Relaxed point defects in TiNF (Pmmn)

Each is one defect in a periodic cell, named by the atoms that it adds and removes. Nearby atoms may have rearranged, and its site needn't be the most stable one. Unless it was free, the lattice is the bulk crystal's, which may come from another functional.

Ca in place of one Ti atom (CaF24N24Ti23, charge +2), loosely relaxed in r2SCAN+rVV10:
72
Lattice="0 7.8535 -5.6922 0 7.8535 5.6922 9.1468 0 -5.6922" pbc="T T T"
F 7.779 8.825 -8.941
F 6.843 6.706 -7.832
Ti 8.257 2.829 -6.59
Ti 5.289 6.91 -6.553
Ti 8.322 6.813 -6.523
Ti 5.359 10.792 -6.492
Ti 8.354 10.819 -6.547
N 5.364 8.82 -6.174
N 8.41 8.798 -6.2
N 8.39 12.772 -6.178
N 8.48 4.825 -6.094
N 5.319 4.916 -6.119
N 0.83 6.846 -5.298
N 3.736 6.922 -5.284
N 6.839 2.948 -5.241
N 6.885 6.838 -5.246
N 6.917 10.788 -5.227
N 3.99 10.778 -5.088
Ti 6.811 0.974 -4.87
Ti 3.892 4.934 -4.865
Ti 6.936 8.811 -4.9
Ti 6.856 12.786 -4.872
Ti 6.905 4.864 -4.833
Ti 3.965 8.91 -4.763
Ca 0.718 8.689 -3.772
F 8.393 8.803 -3.559
F 8.379 12.876 -3.557
F 5.224 0.973 -3.532
F 8.443 4.831 -3.51
F 5.355 4.951 -3.531
F 5.457 8.802 -3.521
F 2.284 12.683 -3.546
F 5.348 12.778 -3.538
F 2.235 4.624 -3.409
F 2.815 8.774 -3.269
F 0.768 10.593 -2.268
F 3.944 3.003 -2.216
F 6.854 3.069 -2.153
F 3.814 6.694 -2.159
F 0.76 6.947 -2.193
F 6.872 6.861 -2.153
F 6.822 10.786 -2.168
F 3.829 10.874 -2.152
F 3.797 14.779 -2.191
Ti 2.102 3.38 -1.663
Ti 5.375 6.863 -0.853
Ti 2.263 14.52 -0.868
Ti 2.384 6.901 -0.823
Ti 8.437 6.971 -0.809
Ti 2.298 10.772 -0.825
Ti 5.269 10.791 -0.816
N 2.251 4.842 -0.491
N 5.335 4.905 -0.463
N 2.263 8.806 -0.494
N 5.264 8.83 -0.49
N 2.305 12.735 -0.513
N 8.302 8.867 -0.439
N 2.212 1.814 -0.329
N 1.188 2.441 -0.037
N 0.767 10.802 0.404
N 0.778 6.867 0.512
N 3.778 6.857 0.47
N 6.848 6.875 0.454
N 3.779 10.803 0.474
Ti 3.855 4.813 0.832
Ti 3.811 8.806 0.842
Ti 0.756 8.879 0.792
Ti 0.685 12.779 0.789
Ti 0.789 5.1 0.87
F 2.237 9.013 2.184
F 0.399 10.9 3.22
F 0.769 6.958 3.504

Ca in place of one Ti atom (CaF24N24Ti23, charge +1, atomic moments summing to 0.8 μB), loosely relaxed in r2SCAN+rVV10:
72
Lattice="0 7.8535 -5.6922 0 7.8535 5.6922 9.1468 0 -5.6922" pbc="T T T"
F 7.799 8.832 -8.982
F 6.851 6.714 -7.828
Ti 8.375 2.806 -6.555
Ti 5.285 6.926 -6.559
Ti 5.387 10.818 -6.568
Ti 8.318 6.813 -6.488
Ti 8.373 10.826 -6.547
N 5.344 8.838 -6.216
N 8.405 8.805 -6.199
N 8.382 12.755 -6.184
N 8.478 4.846 -6.077
N 5.334 4.923 -6.142
N 1.977 9.363 -5.756
N 0.79 6.816 -5.289
N 3.723 6.946 -5.297
N 3.859 10.842 -5.339
N 6.884 10.789 -5.267
N 6.867 2.949 -5.246
N 6.858 6.858 -5.239
Ti 6.821 0.974 -4.908
Ti 3.859 4.943 -4.893
Ti 6.885 8.828 -4.916
Ti 3.832 8.925 -4.864
Ti 6.87 12.784 -4.9
Ti 6.895 4.852 -4.843
Ca 0.762 8.64 -3.689
F 5.231 0.962 -3.562
F 2.29 4.849 -3.56
F 5.33 4.949 -3.551
F 5.381 8.908 -3.602
F 8.377 8.867 -3.569
F 5.339 12.728 -3.562
F 8.387 12.788 -3.553
F 8.432 4.849 -3.498
F 2.303 12.668 -3.538
F 2.883 8.827 -3.226
F 3.923 2.936 -2.298
F 0.709 3.033 -2.297
F 0.766 10.605 -2.259
F 6.881 3.077 -2.196
F 3.809 6.72 -2.152
F 0.748 6.912 -2.167
F 6.848 6.864 -2.173
F 6.901 10.803 -2.159
F 3.853 10.914 -2.165
F 3.786 14.773 -2.194
Ti 2.324 3.174 -1.179
Ti 5.361 6.874 -0.857
Ti 2.223 14.562 -0.868
Ti 2.376 6.892 -0.803
Ti 8.408 6.94 -0.818
Ti 2.312 10.782 -0.836
Ti 5.326 10.821 -0.849
N 2.302 12.759 -0.561
N 2.238 4.912 -0.473
N 5.35 4.919 -0.497
N 2.259 8.822 -0.511
N 5.269 8.849 -0.518
N 8.249 8.823 -0.516
N 1.065 2.413 0.189
N 0.779 10.81 0.407
N 0.77 6.88 0.541
N 3.797 6.869 0.461
N 6.835 6.866 0.462
N 3.787 10.818 0.453
Ti 3.849 4.845 0.816
Ti 3.816 8.845 0.809
Ti 0.748 8.884 0.793
Ti 0.719 12.771 0.822
Ti 0.787 5.096 0.882
F 2.257 8.909 2.149
F 0.741 6.93 3.493

Mn in place of one Ti atom (F24MnN24Ti23, charge +3, atomic moments summing to 2.1 μB), loosely relaxed in r2SCAN+rVV10:
72
Lattice="0 7.8535 -5.6922 0 7.8535 5.6922 9.1468 0 -5.6922" pbc="T T T"
F 8.491 8.836 -9.359
F 6.866 6.889 -7.84
F 6.866 10.782 -7.84
Ti 8.38 3.039 -6.584
Ti 5.334 6.887 -6.52
Ti 8.391 6.893 -6.53
Ti 5.334 10.782 -6.521
Ti 8.39 10.776 -6.53
N 2.199 8.835 -6.19
N 5.337 4.908 -6.134
N 8.387 4.919 -6.147
N 5.31 8.835 -6.131
N 8.38 8.835 -6.125
N 8.386 12.75 -6.147
N 0.763 6.882 -5.288
N 6.886 2.938 -5.244
N 3.788 6.877 -5.243
N 6.855 6.874 -5.22
N 3.787 10.792 -5.245
N 6.854 10.795 -5.22
Mn 0.761 8.835 -5.119
Ti 6.887 0.981 -4.799
Ti 3.826 4.905 -4.837
Ti 6.849 4.911 -4.838
Ti 3.782 8.834 -4.799
Ti 6.849 8.835 -4.833
Ti 6.849 12.758 -4.837
F 2.188 8.836 -3.663
F 5.402 0.98 -3.522
F 2.284 4.912 -3.527
F 5.338 4.907 -3.519
F 8.391 4.902 -3.527
F 5.274 8.834 -3.522
F 8.378 8.835 -3.514
F 2.284 12.755 -3.527
F 5.338 12.761 -3.519
F 8.391 12.764 -3.525
F 3.823 2.923 -2.174
F 0.762 2.958 -2.199
F 6.85 6.895 -2.173
F 6.849 10.776 -2.174
F 3.823 14.747 -2.173
F 0.763 6.862 -2.141
F 3.807 6.889 -2.148
F 0.762 10.809 -2.141
F 3.806 10.782 -2.148
Ti 2.293 3.037 -0.892
Ti 8.381 6.775 -0.891
Ti 2.292 14.633 -0.891
Ti 2.282 6.892 -0.839
Ti 5.34 6.886 -0.829
Ti 2.282 10.777 -0.839
Ti 5.339 10.783 -0.828
N 2.287 4.919 -0.456
N 8.475 8.835 -0.499
N 2.287 12.75 -0.454
N 5.337 4.908 -0.442
N 2.294 8.834 -0.433
N 5.363 8.834 -0.438
N 0.763 2.933 0.403
N 6.886 6.877 0.449
N 0.763 6.87 0.474
N 3.819 6.874 0.472
N 0.763 10.799 0.474
N 3.819 10.795 0.472
Ti 0.765 4.889 0.867
Ti 3.825 4.91 0.854
Ti 0.764 8.834 0.883
Ti 3.821 8.834 0.859
Ti 0.763 12.78 0.868
F 2.297 8.833 2.18
F 0.762 6.858 3.493

Mn in place of one Ti atom (F24MnN24Ti23, charge +1, atomic moments summing to 2.2 μB), loosely relaxed in r2SCAN+rVV10:
72
Lattice="0 7.8535 -5.6922 0 7.8535 5.6922 9.1468 0 -5.6922" pbc="T T T"
F 8.43 8.835 -9.294
F 6.858 6.879 -7.844
Ti 8.402 2.964 -6.54
Ti 5.345 6.877 -6.521
Ti 8.402 6.877 -6.519
Ti 5.344 10.793 -6.522
Ti 8.402 10.792 -6.52
N 5.33 4.908 -6.162
N 8.387 4.907 -6.157
N 2.218 8.834 -6.186
N 5.312 8.835 -6.156
N 8.377 8.834 -6.155
N 8.387 12.762 -6.157
N 6.863 2.94 -5.232
N 0.757 6.889 -5.235
N 3.798 6.874 -5.232
N 6.851 6.872 -5.223
N 3.799 10.795 -5.232
N 6.85 10.798 -5.222
Mn 0.771 8.835 -4.961
Ti 3.825 4.908 -4.866
Ti 6.871 4.905 -4.864
Ti 6.861 8.835 -4.862
Ti 6.87 12.764 -4.864
Ti 6.913 0.981 -4.844
Ti 3.791 8.835 -4.847
F 2.227 8.835 -3.617
F 5.357 0.98 -3.541
F 2.288 4.912 -3.535
F 5.332 4.907 -3.54
F 8.376 4.904 -3.536
F 5.307 8.833 -3.54
F 8.374 8.834 -3.537
F 2.288 12.756 -3.535
F 5.332 12.762 -3.539
F 8.376 12.763 -3.536
F 3.806 2.93 -2.163
F 6.858 2.939 -2.152
F 0.759 2.976 -2.173
F 3.803 6.88 -2.153
F 6.853 6.886 -2.163
F 3.803 10.79 -2.152
F 6.853 10.785 -2.163
F 3.806 14.74 -2.162
F 0.758 6.855 -2.144
F 0.758 10.815 -2.144
Ti 2.297 2.965 -0.848
Ti 2.294 6.878 -0.826
Ti 5.352 6.877 -0.831
Ti 8.402 6.852 -0.847
Ti 2.294 10.79 -0.826
Ti 5.352 10.791 -0.83
Ti 2.296 14.704 -0.847
N 2.276 4.907 -0.466
N 5.33 4.907 -0.47
N 2.284 8.834 -0.464
N 5.347 8.834 -0.465
N 8.436 8.835 -0.492
N 2.275 12.762 -0.466
N 0.757 2.926 0.456
N 0.758 6.87 0.475
N 3.812 6.872 0.471
N 6.863 6.875 0.46
N 0.758 10.799 0.475
N 3.811 10.797 0.471
Ti 0.777 4.883 0.844
Ti 3.825 4.907 0.826
Ti 0.775 8.834 0.85
Ti 3.838 8.834 0.832
Ti 0.776 12.786 0.844
F 2.289 8.834 2.155
F 0.758 6.84 3.519

Mn in place of one Ti atom (F24MnN24Ti23, charge -1, atomic moments summing to 2 μB), loosely relaxed in r2SCAN+rVV10:
72
Lattice="0 7.8535 -5.6922 0 7.8535 5.6922 9.1468 0 -5.6922" pbc="T T T"
F 8.442 8.835 -9.319
F 6.867 6.878 -7.833
F 6.866 10.792 -7.833
Ti 8.384 2.959 -6.52
Ti 5.331 6.876 -6.503
Ti 8.394 6.876 -6.494
Ti 5.33 10.794 -6.503
Ti 8.393 10.793 -6.494
N 5.338 4.908 -6.176
N 8.394 4.905 -6.17
N 2.231 8.834 -6.205
N 5.326 8.835 -6.174
N 8.382 8.835 -6.171
N 8.393 12.764 -6.17
N 6.871 2.936 -5.221
N 0.764 6.893 -5.215
N 3.805 6.88 -5.221
N 6.858 6.868 -5.205
N 3.805 10.79 -5.22
N 6.857 10.801 -5.205
Mn 0.763 8.834 -4.99
Ti 6.894 0.982 -4.862
Ti 3.812 4.907 -4.885
Ti 6.86 4.91 -4.884
Ti 3.779 8.835 -4.863
Ti 6.847 8.835 -4.889
Ti 6.859 12.759 -4.884
F 5.364 0.981 -3.551
F 2.234 8.835 -3.626
F 5.313 8.833 -3.551
F 2.294 4.913 -3.546
F 5.338 4.907 -3.549
F 8.382 4.901 -3.545
F 8.382 8.834 -3.546
F 2.295 12.754 -3.546
F 5.338 12.761 -3.548
F 8.382 12.766 -3.545
F 3.814 2.937 -2.155
F 0.764 2.971 -2.16
F 6.86 6.879 -2.154
F 6.86 10.791 -2.154
F 3.814 14.734 -2.154
F 0.763 6.858 -2.133
F 3.807 6.878 -2.14
F 0.763 10.812 -2.134
F 3.807 10.792 -2.14
Ti 2.285 2.958 -0.828
Ti 2.276 6.875 -0.801
Ti 5.339 6.876 -0.81
Ti 8.384 6.857 -0.827
Ti 2.275 10.793 -0.801
Ti 5.339 10.792 -0.81
Ti 2.285 14.711 -0.828
N 2.282 4.905 -0.478
N 5.338 4.907 -0.484
N 2.292 8.834 -0.478
N 5.35 8.834 -0.482
N 8.443 8.835 -0.514
N 2.282 12.764 -0.478
N 0.764 2.922 0.477
N 0.764 6.872 0.492
N 3.818 6.868 0.487
N 6.871 6.88 0.471
N 0.763 10.796 0.491
N 3.817 10.801 0.486
Ti 0.762 4.873 0.821
Ti 3.812 4.909 0.808
Ti 0.761 8.834 0.835
Ti 3.823 8.835 0.804
Ti 0.762 12.795 0.82
F 2.293 8.834 2.146
F 0.764 6.845 3.533

Mn in place of one Ti atom (F24MnN24Ti23, charge -3, atomic moments summing to 3.9 μB), loosely relaxed in r2SCAN+rVV10:
72
Lattice="0 7.8535 -5.6922 0 7.8535 5.6922 9.1468 0 -5.6922" pbc="T T T"
F 8.281 8.834 -9.204
F 6.855 6.853 -7.828
Ti 8.38 2.929 -6.501
Ti 5.338 6.881 -6.487
Ti 8.39 6.876 -6.486
Ti 5.338 10.788 -6.488
Ti 8.39 10.792 -6.486
N 5.337 4.908 -6.184
N 8.393 4.902 -6.188
N 2.318 8.834 -6.223
N 5.344 8.835 -6.188
N 8.39 8.835 -6.18
N 8.392 12.767 -6.188
N 6.86 2.942 -5.205
N 0.763 6.902 -5.224
N 3.813 6.874 -5.206
N 6.866 6.87 -5.201
N 3.814 10.796 -5.206
N 6.866 10.8 -5.202
Mn 0.764 8.834 -4.973
Ti 6.905 0.981 -4.872
Ti 3.812 4.914 -4.905
Ti 6.863 4.903 -4.905
Ti 3.769 8.835 -4.872
Ti 6.845 8.835 -4.898
Ti 6.863 12.767 -4.906
F 5.326 0.98 -3.553
F 2.289 4.912 -3.562
F 5.338 4.907 -3.561
F 8.386 4.901 -3.561
F 5.349 8.834 -3.552
F 8.384 8.834 -3.555
F 2.29 12.755 -3.562
F 5.338 12.761 -3.561
F 8.385 12.766 -3.562
F 2.395 8.835 -3.511
F 0.762 2.942 -2.153
F 3.831 2.952 -2.151
F 6.855 2.963 -2.135
F 0.762 6.862 -2.135
F 3.817 6.854 -2.135
F 6.841 6.865 -2.15
F 0.762 10.809 -2.135
F 3.817 10.818 -2.135
F 6.841 10.806 -2.149
F 3.83 14.719 -2.15
Ti 2.293 2.928 -0.81
Ti 2.282 6.876 -0.794
Ti 5.334 6.88 -0.796
Ti 8.38 6.887 -0.809
Ti 2.282 10.792 -0.794
Ti 5.335 10.788 -0.795
Ti 2.293 14.74 -0.809
N 2.282 4.901 -0.497
N 5.337 4.907 -0.493
N 2.283 8.835 -0.488
N 5.328 8.834 -0.495
N 8.355 8.835 -0.531
N 2.281 12.767 -0.496
N 0.764 2.912 0.468
N 0.763 6.864 0.493
N 3.807 6.87 0.491
N 6.86 6.874 0.486
N 0.763 10.805 0.493
N 3.807 10.8 0.49
Ti 0.764 4.885 0.777
Ti 3.812 4.902 0.786
Ti 0.764 8.835 0.8
Ti 3.828 8.835 0.795
Ti 0.763 12.783 0.777
F 2.291 8.834 2.138
F 0.762 6.874 3.54

Mn in place of one Ti atom (F24MnN24Ti23, charge -2, atomic moments summing to 3 μB), loosely relaxed in r2SCAN+rVV10:
72
Lattice="0 7.8535 -5.6922 0 7.8535 5.6922 9.1468 0 -5.6922" pbc="T T T"
F 8.299 8.834 -9.206
F 6.868 6.856 -7.826
Ti 8.383 2.921 -6.507
Ti 5.346 6.881 -6.49
Ti 8.399 6.869 -6.488
Ti 5.346 10.789 -6.491
Ti 8.398 10.799 -6.488
N 5.345 4.908 -6.171
N 8.398 4.901 -6.176
N 2.334 8.834 -6.215
N 5.361 8.835 -6.177
N 8.398 8.835 -6.17
N 8.397 12.769 -6.176
N 6.863 2.94 -5.205
N 0.771 6.901 -5.22
N 3.828 6.876 -5.205
N 6.874 6.867 -5.195
N 3.828 10.794 -5.206
N 6.874 10.802 -5.196
Mn 0.771 8.834 -4.97
Ti 3.816 4.912 -4.888
Ti 6.871 4.905 -4.888
Ti 6.86 8.835 -4.889
Ti 6.87 12.765 -4.888
Ti 6.908 0.981 -4.848
Ti 3.779 8.835 -4.848
F 5.334 0.98 -3.545
F 2.294 4.915 -3.549
F 5.346 4.907 -3.55
F 8.396 4.898 -3.548
F 2.395 8.835 -3.509
F 5.357 8.834 -3.544
F 8.397 8.834 -3.542
F 2.295 12.752 -3.549
F 5.346 12.762 -3.549
F 8.396 12.769 -3.549
F 0.771 2.945 -2.15
F 3.839 2.955 -2.147
F 6.867 2.96 -2.134
F 0.771 6.858 -2.132
F 3.821 6.856 -2.134
F 6.85 6.861 -2.147
F 0.77 10.811 -2.133
F 3.821 10.816 -2.133
F 6.85 10.81 -2.147
F 3.839 14.716 -2.146
Ti 2.302 2.922 -0.816
Ti 2.285 6.87 -0.795
Ti 5.338 6.881 -0.799
Ti 8.382 6.894 -0.815
Ti 2.285 10.798 -0.796
Ti 5.339 10.788 -0.798
Ti 2.302 14.746 -0.815
N 2.292 4.899 -0.483
N 5.344 4.907 -0.479
N 2.291 8.834 -0.479
N 5.328 8.834 -0.484
N 8.352 8.835 -0.526
N 2.292 12.769 -0.483
N 0.772 2.914 0.472
N 0.771 6.865 0.491
N 3.815 6.867 0.496
N 6.862 6.876 0.487
N 0.771 10.804 0.49
N 3.815 10.802 0.496
Ti 0.77 4.864 0.798
Ti 3.816 4.904 0.804
Ti 0.769 8.834 0.818
Ti 3.826 8.835 0.804
Ti 0.769 12.804 0.798
F 2.294 8.834 2.15
F 0.771 6.872 3.543

Mn in place of one Ti atom (F24MnN24Ti23, atomic moments summing to 3 μB), loosely relaxed in r2SCAN+rVV10:
72
Lattice="0 7.8535 -5.6922 0 7.8535 5.6922 9.1468 0 -5.6922" pbc="T T T"
F 8.426 8.84 -9.3
F 6.851 6.883 -7.844
Ti 8.435 2.972 -6.533
Ti 5.372 6.886 -6.516
Ti 8.431 6.886 -6.511
Ti 5.372 10.795 -6.517
Ti 8.43 10.793 -6.512
N 5.312 4.912 -6.18
N 8.366 4.911 -6.174
N 2.199 8.84 -6.214
N 5.293 8.84 -6.173
N 8.354 8.84 -6.175
N 8.366 12.769 -6.174
N 6.843 2.945 -5.224
N 0.741 6.896 -5.228
N 3.778 6.882 -5.228
N 6.831 6.877 -5.214
N 3.778 10.799 -5.229
N 6.83 10.803 -5.214
Mn 0.771 8.839 -4.975
Ti 6.923 0.987 -4.862
Ti 3.85 4.915 -4.882
Ti 6.897 4.911 -4.879
Ti 3.807 8.84 -4.86
Ti 6.885 8.84 -4.873
Ti 6.896 12.77 -4.879
F 5.325 4.914 -3.55
F 2.217 8.84 -3.634
F 5.347 0.985 -3.55
F 2.281 4.92 -3.546
F 8.37 4.908 -3.546
F 5.298 8.839 -3.55
F 8.368 8.84 -3.546
F 2.282 12.758 -3.546
F 5.324 12.765 -3.549
F 8.369 12.77 -3.546
F 3.8 2.937 -2.167
F 6.85 2.945 -2.153
F 0.751 2.982 -2.176
F 3.794 6.889 -2.154
F 6.847 6.895 -2.163
F 3.793 10.792 -2.154
F 6.848 10.787 -2.163
F 3.8 14.744 -2.165
F 0.75 6.864 -2.146
F 0.75 10.817 -2.146
Ti 2.324 2.96 -0.843
Ti 2.32 6.879 -0.824
Ti 5.382 6.879 -0.828
Ti 8.435 6.854 -0.84
Ti 2.32 10.801 -0.825
Ti 5.382 10.8 -0.828
Ti 2.324 14.719 -0.842
N 2.256 4.915 -0.484
N 5.312 4.914 -0.488
N 2.262 8.84 -0.477
N 5.325 8.84 -0.482
N 8.415 8.84 -0.498
N 2.255 12.764 -0.483
N 0.741 2.93 0.463
N 0.735 6.876 0.486
N 3.79 6.877 0.474
N 6.843 6.882 0.469
N 0.734 10.804 0.486
N 3.79 10.804 0.473
Ti 0.803 4.897 0.825
Ti 3.851 4.913 0.809
Ti 0.805 8.84 0.833
Ti 3.86 8.84 0.813
Ti 0.802 12.783 0.826
F 2.283 8.839 2.148
F 0.751 6.844 3.516

Mn in place of one Ti atom (F24MnN24Ti23, charge +2, atomic moments summing to 3 μB), loosely relaxed in r2SCAN+rVV10:
72
Lattice="0 7.8535 -5.6922 0 7.8535 5.6922 9.1468 0 -5.6922" pbc="T T T"
F 8.439 8.835 -9.295
F 6.865 6.879 -7.848
Ti 8.392 2.967 -6.551
Ti 5.334 6.881 -6.532
Ti 8.391 6.876 -6.529
Ti 5.334 10.789 -6.532
Ti 8.39 10.793 -6.529
N 5.337 4.908 -6.152
N 2.229 8.834 -6.172
N 5.318 8.835 -6.151
N 8.391 4.908 -6.148
N 8.384 8.834 -6.144
N 8.391 12.761 -6.147
N 6.87 2.942 -5.242
N 0.763 6.892 -5.25
N 3.804 6.874 -5.242
N 6.857 6.872 -5.231
N 3.804 10.795 -5.242
N 6.856 10.797 -5.231
Ti 3.817 4.911 -4.855
Ti 6.858 4.906 -4.855
Mn 0.762 8.834 -4.946
Ti 6.849 8.835 -4.85
Ti 6.856 12.763 -4.854
Ti 6.898 0.981 -4.838
Ti 3.774 8.835 -4.84
F 2.236 8.834 -3.603
F 5.362 0.98 -3.537
F 2.292 4.914 -3.532
F 5.337 4.908 -3.534
F 8.383 4.9 -3.531
F 5.313 8.833 -3.539
F 8.38 8.835 -3.533
F 2.292 12.753 -3.532
F 5.337 12.761 -3.532
F 8.383 12.767 -3.531
F 3.812 2.93 -2.167
F 6.864 2.939 -2.156
F 0.763 2.979 -2.181
F 3.808 6.88 -2.156
F 6.86 6.888 -2.167
F 3.808 10.791 -2.156
F 6.861 10.783 -2.166
F 3.812 14.741 -2.166
F 0.763 6.857 -2.148
F 0.763 10.814 -2.148
Ti 2.281 2.966 -0.859
Ti 8.391 6.849 -0.858
Ti 2.281 14.703 -0.859
Ti 2.283 6.876 -0.836
Ti 5.34 6.88 -0.839
Ti 2.283 10.793 -0.836
Ti 5.339 10.788 -0.839
N 2.283 4.908 -0.455
N 5.337 4.908 -0.461
N 2.29 8.835 -0.451
N 5.356 8.834 -0.458
N 8.443 8.835 -0.479
N 2.282 12.761 -0.456
N 0.763 2.923 0.442
N 0.763 6.867 0.468
N 3.818 6.872 0.461
N 6.869 6.874 0.451
N 0.763 10.802 0.467
N 3.817 10.797 0.461
Ti 3.818 4.906 0.837
Ti 3.824 8.835 0.842
Ti 0.763 4.884 0.855
Ti 0.763 8.834 0.852
Ti 0.764 12.784 0.856
F 2.295 8.834 2.159
F 0.762 6.837 3.512
